Relaxed structures from a DFT study of AlMe2(OiPr) adsorbed on bare monoclinic ZrO2(-111)

They can include metastable forms and reference structures, such as a clean host or a free molecule. Learned potentials proposed many of the starting structures, and made any amorphous part.

A slab (AlC5H13O73Zr36), relaxed in r2SCAN+rVV10 with the first 36 atoms held:
128
Lattice="11.9703 0 0 -4.9808 11.1149 0 0 0 33" pbc="T T F"
O 8.003 3.232 5
O 2.352 6.937 5
O -3.298 10.642 5
O 10.682 0.442 5.446
O 5.032 4.147 5.446
O -0.619 7.852 5.446
O 4.436 0.532 5.537
O -1.214 4.237 5.537
O 5.106 7.942 5.537
O 8.232 0.659 5.926
Zr 9.528 2.347 5.899
O 2.582 4.364 5.926
Zr 3.877 6.052 5.899
O -3.069 8.069 5.926
Zr -1.773 9.757 5.899
O 1.8 2.027 6.142
O 8.12 5.732 6.142
O 2.47 9.437 6.142
Zr 3.832 2.599 6.155
Zr -1.819 6.304 6.155
Zr 4.501 10.009 6.155
Zr 6.307 0.128 6.431
Zr 0.589 0.353 6.428
Zr 0.657 3.833 6.431
Zr 6.909 4.058 6.428
Zr 6.976 7.538 6.431
Zr 1.258 7.763 6.428
O 5.876 2.143 6.948
O 0.226 5.848 6.948
O 6.546 9.553 6.948
O -0.562 2.257 7.149
O 5.758 5.962 7.149
O 0.108 9.667 7.149
O 8.593 3.098 7.498
O 2.943 6.803 7.498
O -2.708 10.508 7.498
O 3.773 2.942 8.139
O -1.878 6.667 8.145
O 4.438 10.36 8.128
O 6.683 0.216 8.507
O 1.045 3.911 8.513
O 7.366 7.614 8.512
O 0.244 0.302 8.736
O 6.569 4.013 8.736
O 0.91 7.714 8.736
Zr 5.537 2.064 9.048
Zr -0.113 5.775 9.045
Zr 6.224 9.474 9.052
O 4.248 0.47 9.239
O -1.395 4.177 9.2
O 4.929 7.879 9.227
Zr -0.276 2.282 9.287
Zr 6.046 5.992 9.288
Zr 0.393 9.702 9.297
Zr 8.621 3.616 9.512
Zr 2.967 7.312 9.508
Zr -2.691 10.987 9.54
O 9.736 1.731 9.589
O 4.08 5.422 9.577
O -1.553 9.125 9.61
Zr 8.447 0.134 9.735
Zr 2.8 3.831 9.751
Zr -2.857 7.548 9.787
O 1.79 1.865 10.09
O 8.109 5.609 10.095
O 2.448 9.302 10.067
O 7.294 1.982 10.29
O 1.646 5.686 10.292
O -4.005 9.385 10.291
O 5.212 10.384 10.622
O 4.584 2.968 10.666
O -1.08 6.637 10.676
O -0.25 2.785 11.308
O 6.034 6.407 11.319
O 0.418 10.206 11.325
O 8.904 3.627 11.639
O 3.257 7.337 11.647
O -2.4 11.005 11.742
O 8.116 0.055 11.847
O 2.463 3.757 11.843
O -3.155 7.484 11.911
Zr 1.441 1.822 12.365
Zr 7.703 2.076 12.367
Zr 7.752 5.548 12.388
Zr 2.044 5.759 12.369
Zr 2.105 9.24 12.367
Zr -3.665 9.476 12.497
O 0.171 0.171 12.618
Zr 4.517 3.332 12.642
O 6.346 8.918 12.636
Zr 5.151 10.698 12.601
O 6.568 3.878 12.723
Zr -1.099 6.922 12.661
O 0.916 7.551 12.695
O 5.774 1.558 12.877
Zr -1.19 3.508 12.911
O 0.127 5.2 12.876
Zr 5.116 7.251 12.884
Zr -0.458 11.028 12.933
O 9.551 1.668 13.277
O 3.326 1.8 13.335
O -2.335 5.39 13.345
O 3.902 5.359 13.28
O -1.568 9.014 13.301
O 3.973 9.155 13.374
O 0.348 2.633 13.808
O 6.672 6.434 13.809
O 1.072 10.103 13.801
O -3.645 9.403 14.675
H 6.315 9.332 15.011
Al -1.883 9.095 15.079
H 0.119 0.594 15.276
H 3.724 0.599 15.385
H -0.467 6.934 15.439
C 7.22 9.56 15.589
H -2.176 6.566 15.695
C -1.415 7.337 15.829
C -1.113 10.736 15.866
H -0.052 10.621 16.091
C -4.819 10.988 16.095
H 7.386 7.527 16.279
H 11.241 0.002 16.714
H 1.035 0.108 16.708
C 7.335 8.533 16.698
H -1.635 10.857 16.824
H -1.238 7.426 16.907
H -3.743 8.716 17.305
H 6.468 8.596 17.358

A slab (AlC5H13O73Zr36), relaxed in r2SCAN+rVV10 with the first 36 atoms held:
128
Lattice="11.9703 0 0 -4.9808 11.1149 0 0 0 33" pbc="T T F"
O 8.003 3.232 5
O 2.352 6.937 5
O -3.298 10.642 5
O 10.682 0.442 5.446
O 5.032 4.147 5.446
O -0.619 7.852 5.446
O 4.436 0.532 5.537
O -1.214 4.237 5.537
O 5.106 7.942 5.537
O 8.232 0.659 5.926
Zr 9.528 2.347 5.899
O 2.582 4.364 5.926
Zr 3.877 6.052 5.899
O -3.069 8.069 5.926
Zr -1.773 9.757 5.899
O 1.8 2.027 6.142
O 8.12 5.732 6.142
O 2.47 9.437 6.142
Zr 3.832 2.599 6.155
Zr -1.819 6.304 6.155
Zr 4.501 10.009 6.155
Zr 6.307 0.128 6.431
Zr 0.589 0.353 6.428
Zr 0.657 3.833 6.431
Zr 6.909 4.058 6.428
Zr 6.976 7.538 6.431
Zr 1.258 7.763 6.428
O 5.876 2.143 6.948
O 0.226 5.848 6.948
O 6.546 9.553 6.948
O -0.562 2.257 7.149
O 5.758 5.962 7.149
O 0.108 9.667 7.149
O 8.593 3.098 7.498
O 2.943 6.803 7.498
O -2.708 10.508 7.498
O 3.772 2.967 8.143
O -1.878 6.664 8.127
O 4.445 10.355 8.138
O 6.697 0.206 8.51
O 1.047 3.912 8.512
O 7.354 7.628 8.508
O 0.25 0.309 8.735
O 6.559 4.01 8.737
O 0.914 7.711 8.74
Zr 5.537 2.07 9.041
Zr 6.209 9.474 9.047
Zr -0.098 5.771 9.056
O 4.253 0.472 9.184
O -1.395 4.174 9.208
O 4.915 7.88 9.235
Zr -0.275 2.289 9.284
Zr 6.043 6.001 9.3
Zr 0.395 9.693 9.287
Zr 8.617 3.61 9.505
Zr 2.96 7.278 9.544
Zr -2.677 11.03 9.511
O 9.733 1.718 9.583
O 4.097 5.42 9.613
O -1.557 9.141 9.606
Zr 8.451 0.129 9.745
Zr -2.851 7.541 9.738
Zr 2.789 3.847 9.787
O 1.79 1.905 10.093
O 8.098 5.599 10.063
O 2.465 9.274 10.088
O 7.294 1.983 10.288
O 1.644 5.679 10.301
O -4.002 9.396 10.29
O -1.123 6.651 10.629
O 4.563 2.922 10.673
O 5.254 10.374 10.663
O -0.272 2.741 11.308
O 6.071 6.513 11.324
O 0.438 10.241 11.297
O 8.91 3.629 11.638
O -2.382 11.049 11.641
O 8.117 0.061 11.836
O 3.268 7.295 11.755
O 2.493 3.792 11.913
O -3.181 7.472 11.852
Zr 2.122 9.237 12.346
Zr 1.439 1.854 12.384
Zr 7.695 2.057 12.364
Zr 7.755 5.537 12.359
Zr -3.591 9.493 12.362
Zr 1.977 5.78 12.515
O 0.84 7.593 12.498
Zr 4.554 3.224 12.646
Zr -1.167 7.003 12.615
Zr 5.191 10.755 12.635
O 0.251 0.182 12.689
O 6.564 3.847 12.674
O 0.034 5.227 12.7
O 5.785 1.5 12.902
Zr -1.208 3.551 12.875
Zr 5.201 7.344 12.945
O 6.457 8.979 12.905
Zr -0.511 10.926 12.905
O 9.555 1.662 13.275
O 4.087 5.284 13.317
O -1.745 9.088 13.274
O 4.002 9.228 13.315
O 3.321 1.706 13.359
O -2.354 5.439 13.358
O 0.341 2.712 13.8
O 6.729 6.385 13.8
O 1.011 10.01 13.802
O 2.042 5.857 14.715
H 0.283 7.879 14.913
H -0.773 6.389 14.99
Al 3.815 5.549 15.068
H 5.426 7.789 15.423
C -0.009 6.999 15.491
H 3.718 3.049 15.739
H 0.252 4.193 15.748
C 4.462 7.338 15.684
H 3.706 8.125 15.661
H 5.359 3.695 15.89
C 1.183 6.13 15.85
C 4.297 3.927 16.049
H -0.483 7.355 16.408
C 0.761 4.818 16.484
H 1.795 6.703 16.562
H 4.618 7.081 16.742
H 1.624 4.255 16.844
H 4.174 4.011 17.133
H 0.094 5.004 17.328

A slab (AlC5H13O73Zr36), relaxed in r2SCAN+rVV10 with the first 36 atoms held:
128
Lattice="11.9703 0 0 -4.9808 11.1149 0 0 0 33" pbc="T T F"
O 8.003 3.232 5
O 2.352 6.937 5
O -3.298 10.642 5
O 10.682 0.442 5.446
O 5.032 4.147 5.446
O -0.619 7.852 5.446
O 4.436 0.532 5.537
O -1.214 4.237 5.537
O 5.106 7.942 5.537
O 8.232 0.659 5.926
Zr 9.528 2.347 5.899
O 2.582 4.364 5.926
Zr 3.877 6.052 5.899
O -3.069 8.069 5.926
Zr -1.773 9.757 5.899
O 1.8 2.027 6.142
O 8.12 5.732 6.142
O 2.47 9.437 6.142
Zr 3.832 2.599 6.155
Zr -1.819 6.304 6.155
Zr 4.501 10.009 6.155
Zr 6.307 0.128 6.431
Zr 0.589 0.353 6.428
Zr 0.657 3.833 6.431
Zr 6.909 4.058 6.428
Zr 6.976 7.538 6.431
Zr 1.258 7.763 6.428
O 5.876 2.143 6.948
O 0.226 5.848 6.948
O 6.546 9.553 6.948
O -0.562 2.257 7.149
O 5.758 5.962 7.149
O 0.108 9.667 7.149
O 8.593 3.098 7.498
O 2.943 6.803 7.498
O -2.708 10.508 7.498
O 3.77 2.958 8.14
O -1.885 6.643 8.131
O 4.44 10.348 8.142
O 6.695 0.206 8.516
O 1.04 3.903 8.514
O 7.355 7.626 8.506
O 0.248 0.306 8.734
O 6.563 4.006 8.735
O 0.915 7.715 8.733
Zr 5.535 2.073 9.049
Zr -0.092 5.77 9.06
Zr 6.204 9.471 9.051
O 4.257 0.472 9.211
O 4.917 7.881 9.241
Zr -0.285 2.285 9.299
O -1.385 4.172 9.265
Zr 6.049 5.997 9.286
Zr 0.395 9.694 9.288
Zr 8.614 3.599 9.51
Zr 2.953 7.28 9.542
Zr -2.679 11.008 9.495
O 9.72 1.714 9.556
O 4.103 5.425 9.597
O -1.569 9.146 9.571
Zr -2.853 7.543 9.742
Zr 8.45 0.122 9.76
Zr 2.795 3.862 9.773
O 1.788 1.893 10.087
O 8.104 5.59 10.069
O 2.456 9.278 10.094
O 7.296 1.977 10.304
O 1.654 5.68 10.287
O -4.004 9.392 10.295
O -1.087 6.724 10.614
O 4.564 2.948 10.664
O 5.262 10.387 10.67
O 6.085 6.515 11.304
O 0.411 10.174 11.319
O -0.316 2.603 11.356
O -2.401 11.05 11.638
O 8.932 3.619 11.655
O 3.213 7.298 11.725
O -3.179 7.462 11.848
O 8.12 0.039 11.858
O 2.45 3.745 11.873
Zr 1.502 1.776 12.284
Zr 7.689 2.039 12.387
Zr 7.744 5.546 12.373
Zr 2.109 9.211 12.364
Zr -3.61 9.471 12.383
O -0.014 5.155 12.521
Zr 4.534 3.291 12.645
O 6.573 3.852 12.641
Zr 2.019 5.723 12.553
Zr -1.145 6.974 12.601
O 0.869 7.534 12.701
Zr 5.2 10.709 12.653
O 0.265 0.172 12.776
O 5.784 1.512 12.91
Zr -1.249 3.558 12.87
Zr 5.136 7.238 12.9
O 6.435 8.942 12.858
Zr -0.503 10.93 12.925
O 4.056 5.296 13.174
O 3.319 1.718 13.339
O 9.566 1.653 13.299
O -2.357 5.453 13.347
O -1.747 9.087 13.271
O 3.994 9.169 13.337
O 0.501 2.791 13.8
O 6.675 6.375 13.807
O 1.025 10.04 13.811
O 1.599 5.319 14.683
H 3.169 7.611 14.972
H 0.7 7.948 15.151
Al 0.879 3.699 15.287
H -1.729 4.458 15.417
H 3.944 6.149 15.671
C 1.785 6.191 15.828
C 3.138 6.875 15.786
H -0.321 6.668 15.873
C 0.64 7.187 15.931
C -0.945 3.985 16.026
H 3.248 3.089 16.131
H -1.337 3.009 16.339
H 2.139 1.753 16.379
C 2.224 2.844 16.434
H 1.77 5.543 16.717
H 3.299 7.44 16.706
H -0.917 4.601 16.932
H 0.678 7.701 16.895
H 2.135 3.111 17.491

A slab (AlC5H13O73Zr36), relaxed in r2SCAN+rVV10 with the first 36 atoms held:
128
Lattice="11.9703 0 0 -4.9808 11.1149 0 0 0 33" pbc="T T F"
O 8.003 3.232 5
O 2.352 6.937 5
O -3.298 10.642 5
O 10.682 0.442 5.446
O 5.032 4.147 5.446
O -0.619 7.852 5.446
O 4.436 0.532 5.537
O -1.214 4.237 5.537
O 5.106 7.942 5.537
O 8.232 0.659 5.926
Zr 9.528 2.347 5.899
O 2.582 4.364 5.926
Zr 3.877 6.052 5.899
O -3.069 8.069 5.926
Zr -1.773 9.757 5.899
O 1.8 2.027 6.142
O 8.12 5.732 6.142
O 2.47 9.437 6.142
Zr 3.832 2.599 6.155
Zr -1.819 6.304 6.155
Zr 4.501 10.009 6.155
Zr 6.307 0.128 6.431
Zr 0.589 0.353 6.428
Zr 0.657 3.833 6.431
Zr 6.909 4.058 6.428
Zr 6.976 7.538 6.431
Zr 1.258 7.763 6.428
O 5.876 2.143 6.948
O 0.226 5.848 6.948
O 6.546 9.553 6.948
O -0.562 2.257 7.149
O 5.758 5.962 7.149
O 0.108 9.667 7.149
O 8.593 3.098 7.498
O 2.943 6.803 7.498
O -2.708 10.508 7.498
O 3.775 2.959 8.139
O -1.871 6.665 8.135
O 4.444 10.357 8.136
O 6.694 0.216 8.508
O 1.047 3.921 8.513
O 7.36 7.628 8.516
O 0.241 0.302 8.734
O 6.56 4.014 8.745
O 0.911 7.711 8.738
Zr -0.107 5.772 9.049
Zr 6.215 9.48 9.048
Zr 5.538 2.075 9.052
O 4.248 0.473 9.188
O -1.396 4.175 9.188
O 4.921 7.883 9.226
Zr -0.274 2.292 9.288
Zr 6.036 6.008 9.331
Zr 0.394 9.704 9.285
Zr 8.62 3.602 9.5
Zr 2.968 7.309 9.518
Zr -2.681 11.021 9.518
O 9.741 1.722 9.594
O 4.082 5.43 9.608
O -1.553 9.131 9.612
Zr 8.45 0.132 9.746
Zr -2.846 7.545 9.746
Zr 2.802 3.826 9.764
O 1.777 1.885 10.068
O 8.113 5.596 10.057
O 2.449 9.299 10.065
O 7.301 1.983 10.286
O 1.652 5.689 10.303
O -4 9.393 10.295
O 4.557 2.934 10.674
O -1.101 6.622 10.662
O 5.242 10.367 10.661
O -0.254 2.805 11.31
O 0.426 10.258 11.297
O 6.076 6.473 11.356
O 8.914 3.651 11.639
O 3.275 7.368 11.697
O -2.396 11.045 11.659
O 8.115 0.065 11.837
O -3.185 7.458 11.845
O 2.435 3.74 11.853
Zr 7.796 5.502 12.283
Zr 2.092 9.267 12.345
Zr 1.442 1.836 12.378
Zr 7.682 2.065 12.367
Zr 2.037 5.759 12.374
Zr -3.617 9.467 12.376
O 0.868 7.591 12.534
O 6.558 3.867 12.608
Zr -1.141 7.012 12.641
Zr 5.184 10.732 12.637
O 0.226 0.157 12.666
Zr 4.517 3.306 12.669
O 5.78 1.528 12.909
Zr -1.173 3.554 12.915
O 0.127 5.257 12.939
O 6.424 8.927 12.884
Zr -0.515 10.971 12.909
Zr 5.062 7.323 12.987
O 3.934 5.312 13.165
O 9.56 1.671 13.261
O -2.336 5.444 13.339
O -1.748 9.062 13.266
O 3.965 9.22 13.331
O 3.312 1.742 13.356
O 0.343 2.659 13.808
O 6.763 6.301 13.839
O 0.996 10.044 13.798
H 2.144 7.202 14.634
O 4.843 7.181 15.15
H 4.589 4.035 15.335
H 6.263 3.434 15.352
Al 6.243 6.03 15.533
C 2.482 6.901 15.633
H 2.618 5.818 15.673
C 5.581 4.173 15.793
H 3.638 8.692 15.811
C 3.771 7.621 15.996
H 1.676 7.186 16.312
H 8.535 6.294 16.625
H 7.684 7.828 16.691
H 5.46 3.872 16.838
C 7.553 6.746 16.804
C 4.14 7.398 17.451
H 4.264 6.331 17.659
H 5.069 7.911 17.699
H 7.312 6.559 17.854
H 3.351 7.777 18.101
